Relaxed structures: F-43m BP(110) on P21/c La2SiO5(010)

8 cells of BP(110) on 2 of La2SiO5(010), with [001] along [100]; the film is strained by +4.0% and +2.2% in the plane and −0.7% along its normal. The learned potential PET-MAD placed the film on the substrate, for up to three pairs of terminations. DFT then relaxed up to 6 Å on each side of the interface, with the rest of the substrate held and the rest of the film rigid, and the same atoms of each slab alone.

The interface (112 B, 40 La, 100 O, 112 P and 20 Si atoms), relaxed in r2SCAN+rVV10:
384
Lattice="-2.962 8.7938 0 -14.0234 0 0 0 0 56" pbc="T T F"
O -14.304 3.738 7.481
O -7.292 3.738 7.481
O -14.206 1.078 8.268
O -7.194 1.078 8.268
O -12.997 7.808 8.277
O -5.986 7.808 8.277
La -15.125 8.633 8.325
La -8.114 8.633 8.325
La -13.105 5.48 8.528
La -6.093 5.48 8.528
Si -14.403 2.646 8.635
Si -7.391 2.646 8.635
O -15.271 6.298 8.713
O -8.259 6.298 8.713
O -10.758 5.423 9.065
O -3.746 5.423 9.065
O -8.732 2.623 9.634
O -1.72 2.623 9.634
O -13.217 3.132 9.693
O -6.206 3.132 9.693
Si -9.469 6.111 9.783
Si -2.457 6.111 9.783
La -8.865 0.142 9.96
La -1.853 0.142 9.96
O -11.228 0.94 10.082
O -4.216 0.94 10.082
O -9.674 7.703 10.195
O -2.663 7.703 10.195
La -10.927 3.392 10.474
La -3.915 3.392 10.474
O -9.116 5.214 11.083
O -2.104 5.214 11.083
O -12.694 5.254 11.119
O -5.683 5.254 11.119
La -14.498 3.397 11.84
La -7.487 3.397 11.84
La -12.448 0.075 12.025
La -5.437 0.075 12.025
O -7.677 0.999 12.002
O -0.666 0.999 12.002
O -13.076 7.767 11.977
O -6.064 7.767 11.977
Si -12.902 6.204 12.398
Si -5.89 6.204 12.398
O -12.306 2.571 12.453
O -5.294 2.571 12.453
O -9.832 3.191 12.717
O -2.82 3.191 12.717
O -14.154 5.59 13.257
O -7.142 5.59 13.257
O -11.675 6.218 13.507
O -4.664 6.218 13.507
Si -11.109 2.626 13.561
Si -4.097 2.626 13.561
O -16.326 7.8 13.925
O -9.314 7.8 13.925
La -11.579 8.693 13.911
La -4.567 8.693 13.911
O -10.912 1.05 13.97
O -3.9 1.05 13.97
La -9.478 5.372 14.131
La -2.466 5.372 14.131
O -11.347 3.582 14.832
O -4.335 3.582 14.832
O -14.853 3.582 14.871
O -7.841 3.582 14.871
La -12.984 5.372 15.572
La -5.972 5.372 15.572
O -7.406 1.05 15.733
O -0.394 1.05 15.733
O -12.82 7.8 15.779
O -5.808 7.8 15.779
La -15.085 8.693 15.792
La -8.073 8.693 15.792
Si -14.614 2.626 16.142
Si -7.603 2.626 16.142
O -15.181 6.218 16.196
O -8.17 6.218 16.196
O -10.648 5.59 16.446
O -3.637 5.59 16.446
O -13.349 3.204 17.008
O -6.337 3.204 17.008
O -8.816 2.575 17.258
O -1.804 2.575 17.258
Si -9.383 6.167 17.312
Si -2.371 6.167 17.312
La -8.912 0.101 17.662
La -1.9 0.101 17.662
O -11.177 0.994 17.675
O -4.165 0.994 17.675
O -16.591 7.744 17.72
O -9.579 7.744 17.72
La -11.013 3.422 17.882
La -4.002 3.422 17.882
O -12.65 5.212 18.622
O -9.144 5.212 18.583
O -5.638 5.212 18.622
O -2.132 5.212 18.583
La -14.519 3.422 19.323
La -7.508 3.422 19.323
La -12.418 0.101 19.543
La -5.406 0.101 19.543
O -7.671 0.994 19.529
O -0.659 0.994 19.529
O -13.085 7.744 19.484
O -6.074 7.744 19.484
O -12.322 2.575 19.947
O -5.31 2.575 19.947
Si -12.888 6.167 19.893
Si -5.877 6.167 19.893
O -9.843 3.204 20.197
O -2.831 3.204 20.197
O -7.167 5.631 20.729
O -14.167 5.608 20.753
O -11.686 6.201 21.012
O -4.668 6.202 21.004
Si -11.105 2.624 21.072
Si -4.09 2.606 21.053
O -3.885 1.033 21.439
O -9.351 7.744 21.358
La -11.591 8.7 21.396
La -4.556 8.698 21.438
O -10.947 1.063 21.532
O -16.333 7.759 21.474
La -9.468 5.37 21.587
La -2.488 5.326 21.662
O -7.799 3.578 22.197
O -14.84 3.601 22.33
O -11.288 3.628 22.331
O -4.294 3.577 22.315
La -13.023 5.34 23.021
La -6.031 5.347 22.969
O -7.319 1.087 23.082
O -0.402 1.108 23.299
O -12.793 7.709 23.307
O -5.755 7.756 23.321
La -8.107 8.634 23.285
Si -7.568 2.655 23.507
La -15.153 8.588 23.455
Si -14.629 2.713 23.676
O -8.26 6.099 23.69
O -15.293 6.076 23.941
O -3.779 5.435 24.093
O -6.308 3.307 24.315
O -13.298 3.337 24.389
O -8.85 2.505 24.491
O -10.662 5.417 24.541
O -1.869 2.684 24.695
O -4.058 1.071 24.842
Si -2.589 6.178 24.9
Si -9.332 6.273 24.941
O -9.699 7.844 24.883
La -8.83 0.119 25.04
La -1.942 0.22 25.112
O -11.029 0.848 25.074
La -11.026 3.092 25.09
La -4.149 3.215 25.23
O -2.828 7.738 25.178
O -8.574 5.995 26.35
O -2.597 5.361 26.405
P -6.128 4.899 27.613
B -8.196 5.403 27.573
P -9.373 3.726 27.748
P -13.88 7.181 27.686
P -4.704 0.543 27.788
P -1.594 1.661 27.833
P -12.498 2.738 27.801
P -3.014 6.131 27.799
P -10.801 8.284 27.858
B -4.937 6.402 27.972
B -15.725 7.528 28.107
B -6.555 0.897 28.177
B -3.466 1.966 28.201
B -14.351 3.07 28.188
B -11.208 4.132 28.214
B -12.664 8.593 28.222
B -5.838 3.89 29.342
P -8.486 6.533 29.282
P -13.283 0.019 29.401
B -1.197 0.493 29.408
P -10.171 1.146 29.433
B -12.086 1.624 29.419
P -7.031 2.273 29.371
B -8.97 2.727 29.404
P -3.923 3.364 29.38
P -14.787 4.454 29.383
B -2.686 4.951 29.364
P -11.653 5.533 29.393
B -13.577 6.052 29.369
B -10.401 7.084 29.398
P -5.351 7.666 29.356
B -7.293 8.158 29.372
B -8.132 5.474 30.938
P -4.699 0.521 30.953
B -6.629 1.077 30.962
P -1.576 1.634 30.973
B -3.507 2.171 30.968
P -12.468 2.745 30.989
B -14.401 3.268 30.982
P -9.328 3.847 30.977
B -11.265 4.369 30.991
P -6.201 4.955 30.954
P -3.061 6.061 30.971
B -4.997 6.574 30.984
P -13.943 7.147 30.972
B -15.872 7.676 30.998
P -10.788 8.232 30.966
B -12.731 8.76 30.994
P -8.494 6.588 32.548
P -13.293 0 32.578
B -1.206 0.534 32.574
P -10.148 1.095 32.573
B -12.089 1.629 32.576
P -7.011 2.195 32.56
B -8.949 2.734 32.566
P -3.886 3.291 32.562
B -5.821 3.837 32.554
P -14.772 4.395 32.566
B -2.685 4.927 32.557
P -11.635 5.496 32.572
B -13.57 6.03 32.564
B -10.429 7.13 32.569
P -5.366 7.692 32.572
B -7.3 8.229 32.567
P -4.708 0.545 34.161
B -6.644 1.081 34.161
P -1.573 1.645 34.161
B -3.508 2.18 34.161
P -12.461 2.744 34.161
B -14.396 3.279 34.161
P -9.325 3.843 34.161
B -11.261 4.378 34.161
P -6.189 4.942 34.161
B -8.125 5.478 34.161
P -3.054 6.042 34.161
B -4.989 6.577 34.161
P -13.942 7.141 34.161
B -15.877 7.676 34.161
P -10.806 8.24 34.161
B -12.742 8.775 34.161
B -1.2 0.531 35.75
P -10.152 1.095 35.75
B -12.088 1.63 35.75
P -7.017 2.194 35.75
B -8.952 2.729 35.75
P -3.881 3.293 35.75
B -5.817 3.829 35.75
P -14.769 4.393 35.75
B -2.681 4.928 35.75
P -11.633 5.492 35.75
B -13.569 6.027 35.75
P -8.498 6.591 35.75
B -10.433 7.126 35.75
P -5.362 7.69 35.75
B -7.298 8.226 35.75
P -16.25 8.79 35.75
P -4.708 0.545 37.339
B -6.644 1.081 37.339
P -1.573 1.645 37.339
B -3.508 2.18 37.339
P -12.461 2.744 37.339
B -14.396 3.279 37.339
P -9.325 3.843 37.339
B -11.261 4.378 37.339
P -6.189 4.942 37.339
B -8.125 5.478 37.339
P -3.054 6.042 37.339
B -4.989 6.577 37.339
P -13.942 7.141 37.339
B -15.877 7.676 37.339
P -10.806 8.24 37.339
B -12.742 8.775 37.339
B -1.2 0.531 38.928
P -10.152 1.095 38.928
B -12.088 1.63 38.928
P -7.017 2.194 38.928
B -8.952 2.729 38.928
P -3.881 3.293 38.928
B -5.817 3.829 38.928
P -14.769 4.393 38.928
B -2.681 4.928 38.928
P -11.633 5.492 38.928
B -13.569 6.027 38.928
P -8.498 6.591 38.928
B -10.433 7.126 38.928
P -5.362 7.69 38.928
B -7.298 8.226 38.928
P -16.25 8.79 38.928
P -4.708 0.545 40.517
B -6.644 1.081 40.517
P -1.573 1.645 40.517
B -3.508 2.18 40.517
P -12.461 2.744 40.517
B -14.396 3.279 40.517
P -9.325 3.843 40.517
B -11.261 4.378 40.517
P -6.189 4.942 40.517
B -8.125 5.478 40.517
P -3.054 6.042 40.517
B -4.989 6.577 40.517
P -13.942 7.141 40.517
B -15.877 7.676 40.517
P -10.806 8.24 40.517
B -12.742 8.775 40.517
B -1.2 0.531 42.106
P -10.152 1.095 42.107
B -12.088 1.63 42.106
P -7.017 2.194 42.107
B -8.952 2.729 42.106
P -3.881 3.293 42.107
B -5.817 3.829 42.106
P -14.769 4.393 42.107
B -2.681 4.928 42.106
P -11.633 5.492 42.107
B -13.569 6.027 42.106
P -8.498 6.591 42.107
B -10.433 7.126 42.106
P -5.362 7.69 42.107
B -7.298 8.226 42.106
P -16.25 8.79 42.107
P -4.708 0.545 43.696
B -6.644 1.081 43.696
P -1.573 1.645 43.696
B -3.508 2.18 43.696
P -12.461 2.744 43.696
B -14.396 3.279 43.696
P -9.325 3.843 43.696
B -11.261 4.378 43.696
P -6.189 4.942 43.696
B -8.125 5.478 43.696
P -3.054 6.042 43.696
B -4.989 6.577 43.696
P -13.942 7.141 43.696
B -15.877 7.676 43.696
P -10.806 8.24 43.696
B -12.742 8.775 43.696
B -1.198 0.526 45.284
P -10.151 1.092 45.285
B -12.085 1.625 45.284
P -7.015 2.191 45.285
B -8.95 2.724 45.284
P -3.88 3.29 45.285
B -5.814 3.824 45.284
P -14.767 4.39 45.285
B -2.679 4.923 45.284
P -11.632 5.489 45.285
B -13.566 6.022 45.284
P -8.496 6.588 45.285
B -10.431 7.121 45.284
P -5.361 7.687 45.285
B -7.295 8.221 45.284
P -16.248 8.787 45.285
P -4.723 0.597 46.881
B -6.645 1.088 46.889
P -1.587 1.696 46.881
B -3.51 2.187 46.889
P -12.475 2.795 46.881
B -14.397 3.286 46.889
P -9.339 3.894 46.881
B -11.262 4.386 46.889
P -6.204 4.994 46.881
B -8.126 5.485 46.889
P -3.068 6.093 46.881
B -4.99 6.584 46.889
P -13.956 7.192 46.881
B -15.878 7.683 46.889
P -10.82 8.291 46.881
B -12.743 8.782 46.889
B -1.122 0.332 48.104
B -12.009 1.431 48.104
B -8.874 2.53 48.104
B -5.738 3.629 48.104
B -2.603 4.729 48.104
B -13.49 5.828 48.104
B -10.355 6.927 48.104
B -7.219 8.026 48.104
P -13.277 0.001 48.543
P -10.141 1.1 48.543
P -7.006 2.199 48.543
P -3.87 3.298 48.543
P -14.758 4.398 48.543
P -11.622 5.497 48.543
P -8.487 6.596 48.543
P -5.351 7.695 48.543

The strained slab of F-43m BP(110) alone (112 B and 112 P atoms), relaxed in r2SCAN+rVV10:
224
Lattice="-2.962 8.7938 0 -14.0234 0 0 0 0 34.56" pbc="T T F"
P -4.668 0.519 6.87
P -1.53 1.617 6.869
P -12.42 2.717 6.868
P -9.283 3.817 6.871
P -6.146 4.915 6.871
P -3.013 6.013 6.869
P -13.905 7.112 6.869
P -10.767 8.214 6.871
B -6.537 0.846 7.313
B -3.399 1.944 7.313
B -14.288 3.045 7.312
B -11.153 4.141 7.315
B -8.015 5.242 7.317
B -4.881 6.342 7.313
B -15.773 7.441 7.315
B -12.637 8.537 7.313
P -13.274 0.023 8.526
B -1.174 0.512 8.526
P -10.14 1.12 8.523
B -12.062 1.613 8.524
P -7.003 2.221 8.525
B -8.927 2.71 8.526
P -3.866 3.322 8.521
B -5.79 3.809 8.526
P -14.753 4.419 8.525
B -2.652 4.91 8.525
P -11.619 5.518 8.523
B -13.542 6.009 8.524
P -8.483 6.619 8.527
B -10.407 7.108 8.526
P -5.348 7.716 8.524
B -7.27 8.209 8.527
P -4.681 0.523 10.12
B -6.615 1.055 10.126
P -1.547 1.624 10.118
B -3.482 2.156 10.122
P -12.432 2.723 10.117
B -14.367 3.252 10.126
P -9.3 3.822 10.117
B -11.233 4.354 10.126
P -6.16 4.923 10.117
B -8.096 5.451 10.128
P -3.025 6.02 10.117
B -4.958 6.553 10.127
P -13.914 7.12 10.116
B -15.849 7.651 10.127
P -10.778 8.218 10.118
B -12.712 8.75 10.125
B -1.175 0.517 11.714
P -10.125 1.08 11.712
B -12.062 1.617 11.715
P -6.989 2.179 11.712
B -8.925 2.717 11.715
P -3.855 3.277 11.711
B -5.792 3.816 11.714
P -14.744 4.377 11.711
B -2.657 4.915 11.714
P -11.608 5.476 11.713
B -13.545 6.014 11.714
P -8.474 6.576 11.713
B -10.41 7.112 11.716
P -5.337 7.675 11.713
B -7.274 8.21 11.717
P -16.223 8.776 11.713
P -4.684 0.527 13.307
B -6.619 1.063 13.307
P -1.548 1.627 13.307
B -3.484 2.162 13.307
P -12.436 2.726 13.307
B -14.371 3.261 13.307
P -9.3 3.825 13.307
B -11.236 4.361 13.307
P -6.165 4.925 13.307
B -8.1 5.46 13.307
P -3.029 6.024 13.307
B -4.965 6.559 13.307
P -13.917 7.123 13.307
B -15.852 7.658 13.307
P -10.781 8.222 13.307
B -12.717 8.757 13.307
B -1.175 0.513 14.896
P -10.128 1.077 14.896
B -12.063 1.612 14.896
P -6.992 2.176 14.896
B -8.928 2.712 14.896
P -3.857 3.276 14.896
B -5.792 3.811 14.896
P -14.744 4.375 14.896
B -2.656 4.91 14.896
P -11.609 5.474 14.896
B -13.544 6.009 14.896
P -8.473 6.573 14.896
B -10.409 7.109 14.896
P -5.338 7.673 14.896
B -7.273 8.208 14.896
P -16.225 8.772 14.896
P -4.684 0.527 16.485
B -6.619 1.063 16.485
P -1.548 1.627 16.485
B -3.484 2.162 16.485
P -12.436 2.726 16.485
B -14.371 3.261 16.485
P -9.3 3.825 16.485
B -11.236 4.361 16.485
P -6.165 4.925 16.485
B -8.1 5.46 16.485
P -3.029 6.024 16.485
B -4.965 6.559 16.485
P -13.917 7.123 16.485
B -15.852 7.658 16.485
P -10.781 8.222 16.485
B -12.717 8.757 16.485
B -1.175 0.513 18.075
P -10.128 1.077 18.075
B -12.063 1.612 18.075
P -6.992 2.176 18.075
B -8.928 2.712 18.075
P -3.857 3.276 18.075
B -5.792 3.811 18.075
P -14.744 4.375 18.075
B -2.656 4.91 18.075
P -11.609 5.474 18.075
B -13.544 6.009 18.075
P -8.473 6.573 18.075
B -10.409 7.109 18.075
P -5.338 7.673 18.075
B -7.273 8.208 18.075
P -16.225 8.772 18.075
P -4.684 0.527 19.664
B -6.619 1.063 19.664
P -1.548 1.627 19.664
B -3.484 2.162 19.664
P -12.436 2.726 19.664
B -14.371 3.261 19.664
P -9.3 3.825 19.664
B -11.236 4.361 19.664
P -6.165 4.925 19.664
B -8.1 5.46 19.664
P -3.029 6.024 19.664
B -4.965 6.559 19.664
P -13.917 7.123 19.664
B -15.852 7.658 19.664
P -10.781 8.222 19.664
B -12.717 8.757 19.664
B -1.175 0.513 21.253
P -10.128 1.077 21.253
B -12.063 1.612 21.253
P -6.992 2.176 21.253
B -8.928 2.712 21.253
P -3.857 3.276 21.253
B -5.792 3.811 21.253
P -14.744 4.375 21.253
B -2.656 4.91 21.253
P -11.609 5.474 21.253
B -13.544 6.009 21.253
P -8.473 6.573 21.253
B -10.409 7.109 21.253
P -5.338 7.673 21.253
B -7.273 8.208 21.253
P -16.225 8.772 21.253
P -4.684 0.527 22.842
B -6.619 1.063 22.842
P -1.548 1.627 22.842
B -3.484 2.162 22.842
P -12.436 2.726 22.842
B -14.371 3.261 22.842
P -9.3 3.825 22.842
B -11.236 4.361 22.842
P -6.165 4.925 22.842
B -8.1 5.46 22.842
P -3.029 6.024 22.842
B -4.965 6.559 22.842
P -13.917 7.123 22.842
B -15.852 7.658 22.842
P -10.781 8.222 22.842
B -12.717 8.757 22.842
B -1.173 0.508 24.43
P -10.126 1.074 24.431
B -12.061 1.607 24.43
P -6.99 2.173 24.431
B -8.925 2.707 24.43
P -3.855 3.272 24.431
B -5.79 3.806 24.43
P -14.743 4.372 24.431
B -2.654 4.905 24.43
P -11.607 5.471 24.431
B -13.542 6.004 24.43
P -8.471 6.57 24.431
B -10.406 7.104 24.43
P -5.336 7.669 24.431
B -7.271 8.203 24.43
P -16.224 8.769 24.431
P -4.698 0.579 26.027
B -6.62 1.07 26.035
P -1.562 1.678 26.027
B -3.485 2.169 26.035
P -12.45 2.777 26.027
B -14.373 3.268 26.035
P -9.314 3.876 26.027
B -11.237 4.368 26.035
P -6.179 4.976 26.027
B -8.101 5.467 26.035
P -3.043 6.075 26.027
B -4.966 6.566 26.035
P -13.931 7.174 26.027
B -15.854 7.665 26.035
P -10.796 8.273 26.027
B -12.718 8.765 26.035
B -1.097 0.314 27.25
B -11.985 1.413 27.25
B -8.849 2.512 27.25
B -5.713 3.611 27.25
B -2.578 4.711 27.25
B -13.466 5.81 27.25
B -10.33 6.909 27.25
B -7.194 8.008 27.25
P -10.117 1.082 27.689
P -6.981 2.181 27.689
P -3.846 3.28 27.689
P -14.733 4.38 27.689
P -11.598 5.479 27.689
P -8.462 6.578 27.689
P -5.327 7.677 27.689
P -16.214 8.777 27.689
